Relaxed structures: Mg2Rh5ZnB2

In Mg2Rh5ZnB2, one Mg atom in 8 was replaced by Ag or Cd. All runs used one cell of 40 atoms, in which the atoms and the lattice relaxed.

Mg2Rh5ZnB2 (P4/mbm), relaxed in r2SCAN:
{"group": "P4/mbm", "cell": {"a": 9.325, "c": 2.91}, "sites": [["B", "4g", 0.1275, 0.3725, 0], ["Mg", "4g", 0.1763, 0.6763, 0], ["Rh", "2c", 0, 0.5, 0.5], ["Rh", "8j", 0.0709, 0.2164, 0.5], ["Zn", "2a", 0, 0, 0]]}

Mg2Rh5ZnB2 (P4/mbm), relaxed in PBEsol:
{"group": "P4/mbm", "cell": {"a": 9.297, "c": 2.896}, "sites": [["B", "4g", 0.1272, 0.3728, 0], ["Mg", "4g", 0.1764, 0.6764, 0], ["Rh", "2c", 0, 0.5, 0.5], ["Rh", "8j", 0.0704, 0.2163, 0.5], ["Zn", "2a", 0, 0, 0]]}

Mg2Rh5ZnB2 (P4/mbm), relaxed in r2SCAN+SOC:
{"group": "P4/mbm", "cell": {"a": 9.325, "c": 2.911}, "sites": [["B", "4g", 0.1275, 0.3725, 0], ["Mg", "4g", 0.1763, 0.6763, 0], ["Rh", "2c", 0, 0.5, 0.5], ["Rh", "8j", 0.0709, 0.2164, 0.5], ["Zn", "2a", 0, 0, 0]]}

Mg2Rh5ZnB2 (P4/mbm), relaxed in HSE06:
{"group": "P4/mbm", "cell": {"a": 9.321, "c": 2.895}, "sites": [["B", "4g", 0.127, 0.373, 0], ["Mg", "4g", 0.1763, 0.6763, 0], ["Rh", "2c", 0, 0.5, 0.5], ["Rh", "8j", 0.0713, 0.2175, 0.5], ["Zn", "2a", 0, 0, 0]]}

Mg2Rh5ZnB2 (P4/mbm), relaxed in HISS:
{"group": "P4/mbm", "cell": {"a": 9.296, "c": 2.882}, "sites": [["B", "4g", 0.1268, 0.3732, 0], ["Mg", "4g", 0.1762, 0.6762, 0], ["Rh", "2c", 0, 0.5, 0.5], ["Rh", "8j", 0.0716, 0.2173, 0.5], ["Zn", "2a", 0, 0, 0]]}

Ag substituting for Mg in Mg2Rh5ZnB2 (P4/mbm), 1 in 8, relaxed in r2SCAN:
{"group": "Amm2", "cell": {"a": 5.799, "b": 13.201, "c": 13.252}, "sites": [["Ag", "2a", 0, 0, 0.6779], ["B", "2a", 0, 0, 0.128], ["B", "2a", 0, 0, 0.8741], ["B", "2b", 0.5, 0, 0.128], ["B", "2b", 0.5, 0, 0.8738], ["B", "4d", 0, 0.1275, 0.4974], ["B", "4e", 0.5, 0.1269, 0.4991], ["Mg", "2a", 0, 0, 0.3235], ["Mg", "2b", 0.5, 0, 0.324], ["Mg", "2b", 0.5, 0, 0.6766], ["Mg", "4d", 0, 0.176, 0.0003], ["Mg", "4e", 0.5, 0.1764, 0.0007], ["Rh", "4c", 0.2493, 0, 0.4978], ["Rh", "4c", 0.2505, 0, 0.0017], ["Rh", "8f", 0.249, 0.178, 0.6045], ["Rh", "8f", 0.25, 0.1065, 0.1778], ["Rh", "8f", 0.2501, 0.1074, 0.8261], ["Rh", "8f", 0.251, 0.178, 0.3926], ["Zn", "4d", 0, 0.249, 0.7493], ["Zn", "4e", 0.5, 0.2486, 0.7487]]}

Ag substituting for Mg in Mg2Rh5ZnB2 (P4/mbm), 1 in 8, relaxed in PBEsol:
{"group": "Amm2", "cell": {"a": 5.771, "b": 13.161, "c": 13.196}, "sites": [["Ag", "2a", 0, 0, 0.678], ["B", "2a", 0, 0, 0.1275], ["B", "2a", 0, 0, 0.8731], ["B", "2b", 0.5, 0, 0.1273], ["B", "2b", 0.5, 0, 0.8739], ["B", "4d", 0, 0.1271, 0.4979], ["B", "4e", 0.5, 0.1266, 0.4994], ["Mg", "2a", 0, 0, 0.3234], ["Mg", "2b", 0.5, 0, 0.3238], ["Mg", "2b", 0.5, 0, 0.6767], ["Mg", "4d", 0, 0.1763, 0.0003], ["Mg", "4e", 0.5, 0.1765, 0.0008], ["Rh", "4c", 0.2491, 0, 0.4983], ["Rh", "4c", 0.2503, 0, 0.0012], ["Rh", "8f", 0.2488, 0.1775, 0.6054], ["Rh", "8f", 0.25, 0.1068, 0.1774], ["Rh", "8f", 0.2501, 0.1076, 0.8255], ["Rh", "8f", 0.251, 0.1778, 0.3926], ["Zn", "4d", 0, 0.2494, 0.7495], ["Zn", "4e", 0.5, 0.249, 0.7489]]}

Ag substituting for Mg in Mg2Rh5ZnB2 (P4/mbm), 1 in 8, relaxed in r2SCAN+SOC:
{"group": "Amm2", "cell": {"a": 5.799, "b": 13.201, "c": 13.251}, "sites": [["Ag", "2a", 0, 0, 0.6779], ["B", "2a", 0, 0, 0.128], ["B", "2a", 0, 0, 0.8741], ["B", "2b", 0.5, 0, 0.128], ["B", "2b", 0.5, 0, 0.8738], ["B", "4d", 0, 0.1275, 0.4974], ["B", "4e", 0.5, 0.1268, 0.4991], ["Mg", "2a", 0, 0, 0.3235], ["Mg", "2b", 0.5, 0, 0.324], ["Mg", "2b", 0.5, 0, 0.6767], ["Mg", "4d", 0, 0.1761, 0.0004], ["Mg", "4e", 0.5, 0.1764, 0.0007], ["Rh", "4c", 0.2492, 0, 0.4978], ["Rh", "4c", 0.2505, 0, 0.0017], ["Rh", "8f", 0.2489, 0.178, 0.6045], ["Rh", "8f", 0.25, 0.1065, 0.1777], ["Rh", "8f", 0.2501, 0.1074, 0.8262], ["Rh", "8f", 0.251, 0.178, 0.3926], ["Zn", "4d", 0, 0.249, 0.7493], ["Zn", "4e", 0.5, 0.2486, 0.7486]]}

Ag substituting for Mg in Mg2Rh5ZnB2 (P4/mbm), 1 in 8, relaxed in HSE06:
{"group": "Amm2", "cell": {"a": 5.767, "b": 13.195, "c": 13.256}, "sites": [["Ag", "2a", 0, 0, 0.6777], ["B", "2a", 0, 0, 0.1276], ["B", "2a", 0, 0, 0.8742], ["B", "2b", 0.5, 0, 0.1275], ["B", "2b", 0.5, 0, 0.8748], ["B", "4d", 0, 0.1267, 0.4978], ["B", "4e", 0.5, 0.1265, 0.4987], ["Mg", "2a", 0, 0, 0.3235], ["Mg", "2b", 0.5, 0, 0.3239], ["Mg", "2b", 0.5, 0, 0.6767], ["Mg", "4d", 0, 0.176, 0.0004], ["Mg", "4e", 0.5, 0.1763, 0.0005], ["Rh", "4c", 0.2498, 0, 0.4973], ["Rh", "4c", 0.2502, 0, 0.0021], ["Rh", "8f", 0.2495, 0.1781, 0.6034], ["Rh", "8f", 0.25, 0.1059, 0.1776], ["Rh", "8f", 0.2505, 0.1067, 0.8271], ["Rh", "8f", 0.2506, 0.1777, 0.3932], ["Zn", "4d", 0, 0.2486, 0.7491], ["Zn", "4e", 0.5, 0.2486, 0.7487]]}

Ag substituting for Mg in Mg2Rh5ZnB2 (P4/mbm), 1 in 8, relaxed in HISS:
{"group": "Amm2", "cell": {"a": 5.742, "b": 13.156, "c": 13.22}, "sites": [["Ag", "2a", 0, 0, 0.6775], ["B", "2a", 0, 0, 0.1274], ["B", "2a", 0, 0, 0.8745], ["B", "2b", 0.5, 0, 0.1274], ["B", "2b", 0.5, 0, 0.8751], ["B", "4d", 0, 0.1265, 0.4979], ["B", "4e", 0.5, 0.1263, 0.4987], ["Mg", "2a", 0, 0, 0.3235], ["Mg", "2b", 0.5, 0, 0.3239], ["Mg", "2b", 0.5, 0, 0.6766], ["Mg", "4d", 0, 0.176, 0.0004], ["Mg", "4e", 0.5, 0.1762, 0.0004], ["Rh", "4c", 0.25, 0, 0.497], ["Rh", "4c", 0.2502, 0, 0.0021], ["Rh", "8f", 0.2497, 0.1785, 0.6032], ["Rh", "8f", 0.25, 0.1058, 0.1778], ["Rh", "8f", 0.2505, 0.1779, 0.3932], ["Rh", "8f", 0.2506, 0.1067, 0.8271], ["Zn", "4d", 0, 0.2486, 0.7491], ["Zn", "4e", 0.5, 0.2486, 0.7488]]}

Cd substituting for Mg in Mg2Rh5ZnB2 (P4/mbm), 1 in 8, relaxed in r2SCAN:
{"group": "Amm2", "cell": {"a": 5.816, "b": 13.19, "c": 13.26}, "sites": [["B", "2a", 0, 0, 0.1286], ["B", "2a", 0, 0, 0.8774], ["B", "2b", 0.5, 0, 0.1291], ["B", "2b", 0.5, 0, 0.874], ["B", "4d", 0, 0.1287, 0.4963], ["B", "4e", 0.5, 0.1272, 0.4988], ["Cd", "2a", 0, 0, 0.6773], ["Mg", "2a", 0, 0, 0.3234], ["Mg", "2b", 0.5, 0, 0.3237], ["Mg", "2b", 0.5, 0, 0.6767], ["Mg", "4d", 0, 0.176, 0.0005], ["Mg", "4e", 0.5, 0.1763, 0.0007], ["Rh", "4c", 0.25, 0, 0.498], ["Rh", "4c", 0.2507, 0, 0.0017], ["Rh", "8f", 0.2493, 0.1777, 0.6046], ["Rh", "8f", 0.25, 0.1066, 0.1776], ["Rh", "8f", 0.2501, 0.1069, 0.8256], ["Rh", "8f", 0.251, 0.1781, 0.3927], ["Zn", "4d", 0, 0.2494, 0.7494], ["Zn", "4e", 0.5, 0.2485, 0.7486]]}

Cd substituting for Mg in Mg2Rh5ZnB2 (P4/mbm), 1 in 8, relaxed in PBEsol:
{"group": "Amm2", "cell": {"a": 5.786, "b": 13.15, "c": 13.212}, "sites": [["B", "2a", 0, 0, 0.1281], ["B", "2a", 0, 0, 0.8769], ["B", "2b", 0.5, 0, 0.1285], ["B", "2b", 0.5, 0, 0.8742], ["B", "4d", 0, 0.1283, 0.4967], ["B", "4e", 0.5, 0.127, 0.499], ["Cd", "2a", 0, 0, 0.6775], ["Mg", "2a", 0, 0, 0.3233], ["Mg", "2b", 0.5, 0, 0.3235], ["Mg", "2b", 0.5, 0, 0.6768], ["Mg", "4d", 0, 0.1762, 0.0004], ["Mg", "4e", 0.5, 0.1765, 0.0007], ["Rh", "4c", 0.2498, 0, 0.4983], ["Rh", "4c", 0.2506, 0, 0.0015], ["Rh", "8f", 0.2492, 0.1773, 0.6052], ["Rh", "8f", 0.25, 0.1069, 0.1773], ["Rh", "8f", 0.25, 0.1071, 0.8254], ["Rh", "8f", 0.251, 0.1779, 0.3925], ["Zn", "4d", 0, 0.2495, 0.7495], ["Zn", "4e", 0.5, 0.2487, 0.7488]]}

Cd substituting for Mg in Mg2Rh5ZnB2 (P4/mbm), 1 in 8, relaxed in r2SCAN+SOC:
{"group": "Amm2", "cell": {"a": 5.817, "b": 13.189, "c": 13.259}, "sites": [["B", "2a", 0, 0, 0.1286], ["B", "2a", 0, 0, 0.8774], ["B", "2b", 0.5, 0, 0.1291], ["B", "2b", 0.5, 0, 0.874], ["B", "4d", 0, 0.1287, 0.4963], ["B", "4e", 0.5, 0.1272, 0.4988], ["Cd", "2a", 0, 0, 0.6773], ["Mg", "2a", 0, 0, 0.3234], ["Mg", "2b", 0.5, 0, 0.3236], ["Mg", "2b", 0.5, 0, 0.6768], ["Mg", "4d", 0, 0.176, 0.0005], ["Mg", "4e", 0.5, 0.1764, 0.0007], ["Rh", "4c", 0.25, 0, 0.498], ["Rh", "4c", 0.2507, 0, 0.0017], ["Rh", "8f", 0.2493, 0.1776, 0.6046], ["Rh", "8f", 0.25, 0.1066, 0.1776], ["Rh", "8f", 0.2501, 0.1069, 0.8256], ["Rh", "8f", 0.251, 0.1781, 0.3926], ["Zn", "4d", 0, 0.2494, 0.7494], ["Zn", "4e", 0.5, 0.2485, 0.7486]]}

Cd substituting for Mg in Mg2Rh5ZnB2 (P4/mbm), 1 in 8, relaxed in HSE06:
{"group": "Amm2", "cell": {"a": 5.786, "b": 13.184, "c": 13.257}, "sites": [["B", "2a", 0, 0, 0.1282], ["B", "2a", 0, 0, 0.8773], ["B", "2b", 0.5, 0, 0.1285], ["B", "2b", 0.5, 0, 0.8748], ["B", "4d", 0, 0.1281, 0.4967], ["B", "4e", 0.5, 0.1269, 0.4986], ["Cd", "2a", 0, 0, 0.6772], ["Mg", "2a", 0, 0, 0.3234], ["Mg", "2b", 0.5, 0, 0.3235], ["Mg", "2b", 0.5, 0, 0.6767], ["Mg", "4d", 0, 0.176, 0.0005], ["Mg", "4e", 0.5, 0.1763, 0.0006], ["Rh", "4c", 0.2503, 0, 0.4977], ["Rh", "4c", 0.2504, 0, 0.0018], ["Rh", "8f", 0.2496, 0.1774, 0.6038], ["Rh", "8f", 0.25, 0.1059, 0.1773], ["Rh", "8f", 0.2503, 0.1061, 0.8262], ["Rh", "8f", 0.2507, 0.1778, 0.3934], ["Zn", "4d", 0, 0.2492, 0.7493], ["Zn", "4e", 0.5, 0.2486, 0.7487]]}

Cd substituting for Mg in Mg2Rh5ZnB2 (P4/mbm), 1 in 8, relaxed in HISS:
{"group": "Amm2", "cell": {"a": 5.76, "b": 13.148, "c": 13.219}, "sites": [["B", "2a", 0, 0, 0.1279], ["B", "2a", 0, 0, 0.8774], ["B", "2b", 0.5, 0, 0.1282], ["B", "2b", 0.5, 0, 0.875], ["B", "4d", 0, 0.1278, 0.4968], ["B", "4e", 0.5, 0.1267, 0.4987], ["Cd", "2a", 0, 0, 0.6771], ["Mg", "2a", 0, 0, 0.3234], ["Mg", "2b", 0.5, 0, 0.3236], ["Mg", "2b", 0.5, 0, 0.6766], ["Mg", "4d", 0, 0.176, 0.0006], ["Mg", "4e", 0.5, 0.1763, 0.0006], ["Rh", "4c", 0.2503, 0, 0.0018], ["Rh", "4c", 0.2504, 0, 0.4976], ["Rh", "8f", 0.2497, 0.1776, 0.6037], ["Rh", "8f", 0.25, 0.1058, 0.1775], ["Rh", "8f", 0.2503, 0.1061, 0.8259], ["Rh", "8f", 0.2506, 0.178, 0.3934], ["Zn", "4d", 0, 0.2492, 0.7493], ["Zn", "4e", 0.5, 0.2486, 0.7488]]}
